Relaxed point defects in InSnSb (P3m1)

Each is one defect in a periodic cell, named by the atoms that it adds and removes. Nearby atoms may have rearranged, and its site needn't be the most stable one. Unless it was free, the lattice is the bulk crystal's, which may come from another functional.

One interstitial H atom (HIn12Sb12Sn12), relaxed in r2SCAN+rVV10 with the lattice free:
37
Lattice="8.5253 0 0 0 -0.1142 -16.4537 12.7878 7.3176 -16.3934" pbc="T T T"
In 12.79 6.948 -27.554
Sn 14.929 6.084 -25.39
Sn 19.176 6.084 -25.39
Sb 12.79 4.814 -23.765
Sb 17.053 5.05 -23.607
In 10.656 3.617 -21.918
In 14.923 3.617 -21.918
Sn 8.527 2.335 -19.993
Sn 12.79 2.439 -19.937
Sn 14.923 6.12 -19.936
Sn 19.182 6.12 -19.936
Sb 6.387 1.144 -18.31
Sb 10.668 1.144 -18.31
Sb 8.527 4.819 -18.327
Sb 12.79 4.906 -18.261
In 8.527 -0.047 -16.462
In 10.663 3.611 -16.456
In 14.917 3.611 -16.456
In 17.053 7.24 -16.468
Sn 4.265 2.226 -14.559
Sn 8.527 2.427 -14.474
Sn 10.666 6.093 -14.483
Sn 14.914 6.093 -14.483
Sb 12.79 4.7 -12.922
Sb 2.11 1.118 -12.839
Sb 6.42 1.118 -12.839
Sb 17.053 4.897 -12.8
In 4.265 -0.046 -10.986
In 10.657 3.654 -10.982
In 14.923 3.654 -10.982
H 8.527 1.162 -10.018
Sn 12.79 2.47 -9.012
Sn 8.527 2.685 -8.906
Sb 6.425 1.274 -7.364
Sb 10.63 1.274 -7.364
In 8.527 -0.027 -5.527
In 4.265 0.151 -5.457

One interstitial Ag atom (AgIn24Sb24Sn24), relaxed in r2SCAN+rVV10 with the lattice free:
73
Lattice="0 0 11.101 12.7715 7.3736 0 -12.7715 7.3736 0" pbc="T T T"
In -2.123 3.679 0.001
In -4.243 7.378 0.006
In -0.013 7.374 0.006
In 4.273 7.374 0.006
In 8.503 7.378 0.006
In -2.125 11.039 0.006
In 6.385 11.039 0.006
In -6.389 11.053 0.001
In 2.13 11.06 0.001
Ag -10.641 8.597 0.572
Sn -4.249 2.455 2.014
Sn -6.347 6.118 2.047
Sn -2.126 6.132 2.014
Sn 6.386 6.132 2.014
Sn 2.13 6.182 2.047
Sn -4.263 9.829 2.014
Sn 0.007 9.831 2.014
Sn 4.253 9.831 2.014
Sn -2.164 13.492 2.047
Sn -0.069 2.493 2.052
Sn -8.443 9.867 2.052
Sn 2.13 13.432 2.052
Sb -8.479 4.895 3.706
Sb -4.234 4.898 3.707
Sb 0.005 4.948 3.706
Sb 4.255 4.948 3.706
Sb -6.354 8.576 3.706
Sb -2.127 8.597 3.67
Sb 2.13 8.623 3.707
Sb 6.387 8.597 3.67
Sb 10.614 8.576 3.706
Sb -4.278 12.271 3.707
Sb -0.032 12.268 3.706
Sb -10.641 8.597 3.761
In -2.139 3.689 5.547
In 2.13 11.041 5.547
In -6.372 11.062 5.547
In 2.13 3.708 5.559
In -8.49 7.355 5.559
In -4.242 7.372 5.563
In -0.008 7.379 5.563
In 4.268 7.379 5.563
In 8.502 7.372 5.563
In -2.131 11.042 5.563
In 6.391 11.042 5.563
In -0.022 14.729 5.559
Sn -4.292 2.482 7.543
Sn -0.063 2.49 7.512
Sn -2.171 6.156 7.543
Sn 6.431 6.156 7.543
Sn 0.009 9.78 7.543
Sn 4.251 9.78 7.543
Sn -8.448 9.864 7.512
Sn -4.219 9.856 7.543
Sn 2.13 13.438 7.512
Sn -6.377 6.135 7.557
Sn 2.13 6.148 7.557
Sn -2.134 13.509 7.557
Sb -10.641 8.597 8.92
Sb -2.14 1.238 9.209
Sb -0.018 4.915 9.209
Sb 4.278 4.915 9.209
Sb -6.371 8.612 9.209
Sb -2.127 8.597 9.232
Sb 6.387 8.597 9.232
Sb 0.007 12.265 9.209
Sb 4.253 12.265 9.209
Sb -4.257 4.911 9.254
Sb 2.13 8.596 9.254
Sb -4.254 12.285 9.254
In 2.13 3.993 11.081
In -8.243 7.213 11.081
In -0.268 14.586 11.081

One interstitial He atom (HeIn24Sb24Sn24), relaxed in r2SCAN+rVV10 with the lattice free:
73
Lattice="0.0001 0 11.0588 12.7687 7.372 0 -12.7687 7.372 0.0001" pbc="T T T"
He -10.648 8.592 0.859
Sn -0.063 2.481 2.04
Sn -6.388 6.132 2.012
Sn -2.139 6.133 1.977
Sn 2.12 6.14 2.012
Sn 6.38 6.133 1.977
Sn -4.264 9.824 1.977
Sn -0.005 9.819 1.977
Sn 4.246 9.819 1.977
Sn 8.505 9.824 1.977
Sn -8.465 9.853 2.041
Sn 2.12 13.443 2.04
Sn -2.14 13.504 2.012
Sb -2.136 8.592 3.643
Sb 6.377 8.592 3.643
Sb -4.259 4.903 3.653
Sb -0.016 4.927 3.675
Sb 4.257 4.927 3.675
Sb -10.648 8.592 3.705
Sb -6.369 8.589 3.675
Sb 2.12 8.598 3.653
Sb 10.61 8.589 3.675
Sb -4.269 12.275 3.653
Sb -0.021 12.26 3.675
Sb 4.262 12.26 3.675
In -2.146 3.684 5.537
In 2.121 3.686 5.511
In -8.512 7.359 5.511
In -4.242 7.364 5.523
In -0.019 7.382 5.523
In 4.26 7.382 5.523
In 8.483 7.364 5.523
In -2.147 11.031 5.523
In 2.121 11.037 5.537
In 6.388 11.031 5.523
In -6.381 11.056 5.537
In -0.015 14.731 5.511
Sn -0.004 2.447 7.502
Sn -6.387 6.132 7.501
Sn -2.148 6.147 7.515
Sn 2.121 6.141 7.501
Sn 6.389 6.147 7.514
Sn -8.524 9.819 7.502
Sn -4.247 9.826 7.515
Sn -0.012 9.804 7.515
Sn 4.253 9.804 7.514
Sn 8.488 9.826 7.514
Sn -2.141 13.504 7.501
Sn 2.121 13.511 7.502
Sb -10.648 8.592 9.112
Sb -4.265 4.907 9.19
Sb -0.021 4.908 9.158
Sb 4.262 4.908 9.158
Sb -6.384 8.603 9.158
Sb -2.136 8.592 9.196
Sb 2.121 8.59 9.19
Sb 6.377 8.592 9.196
Sb 10.625 8.603 9.158
Sb -4.262 12.279 9.19
Sb -0.003 12.266 9.158
Sb 4.244 12.266 9.158
In -2.128 3.673 11.038
In 2.121 3.797 11.02
In -8.417 7.304 11.02
In -6.399 11.045 11.038
In 2.121 11.058 11.038
In -0.111 14.676 11.02
In -4.271 7.363 11.051
In -0.004 7.358 11.051
In 4.245 7.358 11.051
In 8.512 7.363 11.051
In -2.132 11.056 11.051
In 6.373 11.056 11.051

One interstitial N atom (In24NSb24Sn24), relaxed in r2SCAN+rVV10 with the lattice free:
73
Lattice="0 -0.0001 10.9964 12.8011 7.3907 0 -12.8011 7.3907 0.0001" pbc="T T T"
In 0.001 0.339 0.047
In -1.825 3.502 0.047
In 1.828 3.502 0.047
In -4.229 7.38 0.015
In 4.232 7.38 0.015
In -6.413 11.036 0.015
In 6.416 11.036 0.015
In -2.155 11.1 0.015
In 2.158 11.1 0.015
N 0.001 2.448 0.748
Sn -4.161 2.461 1.922
Sn 4.164 2.461 1.922
Sn -2.091 6.046 1.922
Sn 2.094 6.046 1.922
Sn -10.73 6.227 1.922
Sn -6.433 6.162 1.932
Sn 6.436 6.163 1.932
Sn 10.733 6.227 1.922
Sn 0.001 9.799 1.932
Sn -4.266 9.838 1.973
Sn 4.269 9.838 1.973
Sn 0.001 2.448 2.803
Sb -4.285 4.923 3.564
Sb 4.288 4.923 3.564
Sb -6.44 8.62 3.591
Sb -2.123 8.564 3.591
Sb 2.126 8.564 3.591
Sb 6.443 8.62 3.591
Sb -4.233 12.331 3.591
Sb 0.001 12.279 3.564
Sb 4.236 12.331 3.591
Sb 0.001 5.085 3.827
Sb -10.516 8.52 3.827
Sb 10.519 8.52 3.827
In -4.298 7.394 5.435
In 4.301 7.394 5.435
In -2.133 11.032 5.435
In 2.136 11.032 5.435
In -6.366 11.089 5.435
In 6.369 11.089 5.435
In -2.271 3.76 5.544
In 2.274 3.76 5.544
In 0.001 14.605 5.544
In -8.348 7.268 5.622
In 8.351 7.268 5.622
In 0.001 7.588 5.622
Sn 0.002 2.448 7.357
Sn -4.266 9.838 7.426
Sn 4.269 9.838 7.426
Sn -2.179 6.19 7.466
Sn 2.182 6.19 7.466
Sn -8.469 9.855 7.466
Sn 8.472 9.855 7.466
Sn -2.15 13.47 7.466
Sn 2.153 13.47 7.466
Sn -6.274 6.071 7.564
Sn 6.277 6.071 7.564
Sn 0.002 9.983 7.564
Sb 0.002 4.936 8.995
Sb -10.644 8.594 8.996
Sb 10.647 8.594 8.995
Sb -6.366 8.597 9.13
Sb -2.141 8.64 9.13
Sb 2.144 8.64 9.13
Sb 6.369 8.597 9.13
Sb -4.29 12.278 9.13
Sb 4.293 12.278 9.13
Sb -4.197 4.872 9.212
Sb 4.2 4.872 9.212
Sb 0.002 12.381 9.212
In 0.002 7.333 10.929
In -8.568 7.395 10.929
In 8.571 7.395 10.929

One interstitial B atom (BIn24Sb24Sn24), relaxed in r2SCAN+rVV10 with the lattice free:
73
Lattice="0.0001 -0.0001 11.0882 12.7479 7.36 -0.0001 -12.7479 7.36 0.0001" pbc="T T T"
In -4.205 7.358 0.007
In -0.02 7.396 0.007
In 4.272 7.396 0.007
In 8.457 7.358 0.007
In -2.145 11.001 0.007
In 6.397 11.001 0.007
In -2.002 3.608 0.097
In -6.494 10.968 0.098
In 2.126 11.179 0.097
Sn 0.21 2.331 1.927
Sn -10.622 6.372 1.928
Sn -8.706 9.691 1.928
Sn -4.22 2.442 2.016
Sn -6.344 6.115 1.984
Sn -2.102 6.112 2.016
Sn 6.353 6.112 2.016
Sn 2.126 6.164 1.984
Sn -4.276 9.802 2.016
Sn 0.007 9.84 2.016
Sn 4.244 9.84 2.016
Sn -2.152 13.475 1.984
B -10.622 8.585 2.599
Sb -2.011 1.227 3.616
Sb 0.055 4.807 3.616
Sb 4.197 4.807 3.616
Sb -8.555 5.001 3.616
Sb -6.485 8.587 3.616
Sb 0.059 12.361 3.616
Sb -4.249 4.905 3.683
Sb -2.123 8.585 3.688
Sb 2.126 8.583 3.683
Sb 6.375 8.585 3.688
Sb -4.247 12.265 3.683
Sb -10.622 8.585 4.79
In -2.094 3.661 5.508
In -0.006 7.296 5.515
In 4.258 7.296 5.515
In -4.298 7.396 5.515
In 8.55 7.396 5.515
In -6.402 11.021 5.508
In -2.066 11.063 5.515
In 2.126 11.072 5.508
In 6.317 11.063 5.515
In 2.126 3.951 5.679
In -8.261 7.221 5.679
In -0.235 14.581 5.679
Sn -4.251 2.488 7.529
Sn -2.157 6.116 7.529
Sn 6.409 6.116 7.529
Sn -4.245 9.848 7.529
Sn 0.032 9.79 7.529
Sn 4.22 9.79 7.529
Sn -0.051 2.482 7.602
Sn -6.297 6.088 7.614
Sn 2.126 6.219 7.614
Sn -8.445 9.842 7.603
Sn -2.199 13.448 7.614
Sn 2.126 13.431 7.602
Sb -0.04 4.973 9.227
Sb 4.292 4.973 9.227
Sb -10.622 8.585 9.179
Sb -6.293 8.586 9.227
Sb -2.123 8.585 9.179
Sb 6.375 8.585 9.178
Sb 10.545 8.587 9.227
Sb -0.037 12.195 9.227
Sb 4.289 12.195 9.227
Sb -4.18 4.866 9.298
Sb 2.126 8.663 9.298
Sb -4.316 12.226 9.298
In 2.126 3.765 10.98
In -8.422 7.314 10.98
In -0.074 14.674 10.98

One interstitial O atom (In24OSb24Sn24), relaxed in r2SCAN+rVV10 with the lattice free:
73
Lattice="0 0 11.0041 12.802 7.3912 0 -12.802 7.3912 0" pbc="T T T"
In 0.011 0.277 0.007
In -1.894 3.576 0.007
In 1.915 3.576 0.007
In -6.374 3.686 0.011
In -4.229 7.4 0.011
In 4.251 7.4 0.011
In -6.407 11.078 0.011
In -2.134 11.125 0.011
In 2.155 11.125 0.011
O 0.011 2.476 0.695
Sn -4.169 2.493 1.935
Sn 4.191 2.493 1.935
Sn -2.094 6.088 1.935
Sn 2.115 6.088 1.935
Sn -10.716 6.239 1.935
Sn -6.41 6.183 1.944
Sn 6.431 6.183 1.944
Sn 10.737 6.239 1.935
Sn 0.011 9.845 1.944
Sn -4.257 9.868 1.967
Sn 4.278 9.868 1.967
Sn 0.011 2.476 2.757
Sb -4.265 4.945 3.589
Sb 4.286 4.945 3.589
Sb -8.546 4.958 3.602
Sb 8.567 4.958 3.602
Sb -6.417 8.646 3.602
Sb -2.118 8.607 3.602
Sb 2.139 8.607 3.602
Sb 6.438 8.646 3.602
Sb 0.011 12.321 3.589
Sb 0.011 5.115 3.81
Sb -10.506 8.548 3.81
Sb 10.527 8.548 3.81
In -6.421 3.724 5.447
In 6.443 3.724 5.447
In -4.286 7.423 5.447
In 4.307 7.423 5.447
In -2.125 11.065 5.447
In 2.146 11.065 5.447
In -2.229 3.77 5.546
In 2.251 3.77 5.546
In 0.011 14.672 5.546
In -8.363 7.311 5.602
In 8.384 7.311 5.602
In 0.011 7.59 5.602
Sn 0.011 2.476 7.39
Sn -6.3 6.12 7.549
Sn 6.321 6.12 7.549
Sn -2.16 6.216 7.468
Sn 2.181 6.216 7.468
Sn -8.468 9.878 7.468
Sn -4.257 9.868 7.456
Sn 4.278 9.868 7.456
Sn 8.489 9.878 7.468
Sn 0.011 9.972 7.549
Sn -2.142 13.509 7.468
Sn 2.164 13.509 7.468
Sb 0.011 4.966 9.034
Sb -10.635 8.623 9.034
Sb 10.656 8.623 9.034
Sb -8.506 4.921 9.144
Sb -6.365 8.63 9.144
Sb 6.387 8.63 9.144
Sb -2.13 8.66 9.144
Sb 2.152 8.66 9.144
Sb -4.274 12.313 9.144
Sb -4.215 4.916 9.183
Sb 4.236 4.916 9.183
Sb 0.011 12.379 9.183
In -8.549 7.418 10.965
In 0.011 7.375 10.965
In 8.57 7.418 10.965

One interstitial C atom (CIn24Sb24Sn24), relaxed in r2SCAN+rVV10 with the lattice free:
73
Lattice="0.0001 -0.0001 11.1156 12.7233 7.3458 -0.0001 -12.7233 7.3458 0.0002" pbc="T T T"
In -2.07 3.639 0.043
In -6.409 10.985 0.043
In 2.122 11.07 0.043
Sn 0.288 2.278 1.905
Sn -10.601 6.447 1.905
Sn -8.767 9.624 1.905
Sn -4.197 2.428 2.003
Sn -6.329 6.098 1.959
Sn -2.084 6.087 2.003
Sn 6.328 6.087 2.003
Sn 2.122 6.152 1.959
Sn -4.283 9.773 2.003
Sn 0.009 9.834 2.003
Sn 4.235 9.834 2.003
Sn -2.15 13.444 1.959
C -10.601 8.565 2.657
Sb -1.981 1.22 3.597
Sb 0.07 4.772 3.597
Sb 4.174 4.772 3.597
Sb -8.55 5.011 3.597
Sb -6.498 8.566 3.597
Sb 0.071 12.357 3.597
Sb -4.243 4.894 3.666
Sb -2.119 8.565 3.686
Sb 2.122 8.561 3.666
Sb 6.363 8.565 3.686
Sb -4.236 12.24 3.666
Sb -10.601 8.565 4.773
In -2.091 3.651 5.492
In -0.005 7.274 5.501
In 4.249 7.274 5.501
In -4.294 7.38 5.501
In 8.538 7.38 5.501
In -6.389 10.997 5.492
In -2.058 11.041 5.501
In 2.122 11.046 5.492
In 6.302 11.041 5.501
In 2.122 3.939 5.674
In -8.246 7.205 5.675
In -0.234 14.551 5.675
Sn -4.243 2.472 7.523
Sn -2.145 6.105 7.523
Sn 6.39 6.105 7.523
Sn -4.236 9.818 7.523
Sn 0.025 9.772 7.523
Sn 4.22 9.772 7.523
Sn -0.064 2.481 7.592
Sn -6.298 6.08 7.601
Sn 2.122 6.188 7.601
Sn -8.415 9.827 7.593
Sn -2.181 13.426 7.601
Sn 2.122 13.387 7.592
Sb -10.601 8.565 9.139
Sb -0.031 4.951 9.241
Sb 4.275 4.951 9.241
Sb -6.293 8.563 9.241
Sb -2.119 8.565 9.185
Sb 6.363 8.565 9.185
Sb 10.537 8.563 9.241
Sb -0.033 12.18 9.241
Sb 4.277 12.18 9.241
Sb -4.183 4.859 9.282
Sb 2.122 8.63 9.282
Sb -4.296 12.205 9.282
In 2.122 3.745 10.974
In -8.413 7.302 10.974
In -0.066 14.647 10.974
In -4.193 7.332 11.101
In 8.437 7.332 11.101
In -0.014 7.385 11.101
In 4.259 7.385 11.101
In -2.15 10.977 11.101
In 6.394 10.977 11.101

One interstitial F atom (FIn24Sb24Sn24), relaxed in r2SCAN+rVV10 with the lattice free:
73
Lattice="0 -0.055 11.0236 12.8138 7.3904 -0.0442 0 14.7807 -0.0883" pbc="T T T"
In 4.31 14.803 -0.072
In 8.519 14.761 -0.088
In 10.602 18.418 -0.059
In 8.569 7.371 -0.043
In 12.779 7.413 -0.028
In 6.486 11.028 -0.014
In 2.137 11.077 -0.044
Sn 12.777 9.932 1.811
Sn 4.311 2.542 1.855
Sn 6.407 6.168 1.948
Sn 8.536 9.859 1.9
Sn 6.41 13.511 1.919
Sn 2.137 13.551 1.905
Sn 10.681 13.559 1.904
Sn 8.552 17.249 1.855
Sn 10.678 20.901 1.875
Sn 2.137 6.174 1.98
Sn 0.003 9.853 1.957
Sn 4.271 9.853 1.957
Sb 2.137 1.354 3.411
Sb 6.42 16.051 3.447
Sb 10.668 8.661 3.491
Sb 4.276 4.925 3.615
Sb 8.533 4.915 3.625
Sb 6.424 8.629 3.604
Sb 2.137 8.653 3.644
Sb 0.025 12.341 3.594
Sb 4.25 12.341 3.594
Sb 8.555 12.305 3.581
Sb 12.812 12.316 3.571
Sb 10.664 16.019 3.559
In 4.337 14.874 5.317
In 8.585 7.391 5.437
In 12.751 7.484 5.361
In 10.686 11.038 5.437
In 6.404 11.086 5.445
In 8.503 14.781 5.392
In 12.793 14.775 5.414
In 6.402 18.428 5.393
In 10.684 18.476 5.401
In 2.137 3.641 5.474
In 4.295 7.385 5.458
In 2.137 11.089 5.507
F 2.137 14.369 5.853
Sn 10.761 20.936 7.34
Sn 2.137 6.137 7.425
Sn 6.435 6.113 7.423
Sn 8.538 9.808 7.435
Sn 6.327 13.546 7.385
Sn 10.653 13.504 7.379
Sn 4.251 17.159 7.397
Sn 8.55 17.198 7.391
Sn 12.788 17.209 7.437
Sn 0.024 2.378 7.485
Sn 4.3 9.819 7.481
Sn 2.137 13.235 7.797
Sb 8.513 12.301 9.037
Sb 0 4.9 9.076
Sb 4.274 4.9 9.076
Sb 8.575 4.91 9.081
Sb 2.137 8.582 9.105
Sb 6.423 8.555 9.109
Sb 10.667 8.601 9.101
Sb 2.137 15.914 9.09
Sb 10.665 15.945 9.065
Sb 6.421 15.992 9.057
Sb 12.648 19.59 9.213
Sb 4.44 12.199 9.257
In 2.137 3.691 10.93
In 6.448 3.712 10.938
In 10.64 11.102 10.894
In 0.007 7.335 10.975
In 4.268 7.335 10.975
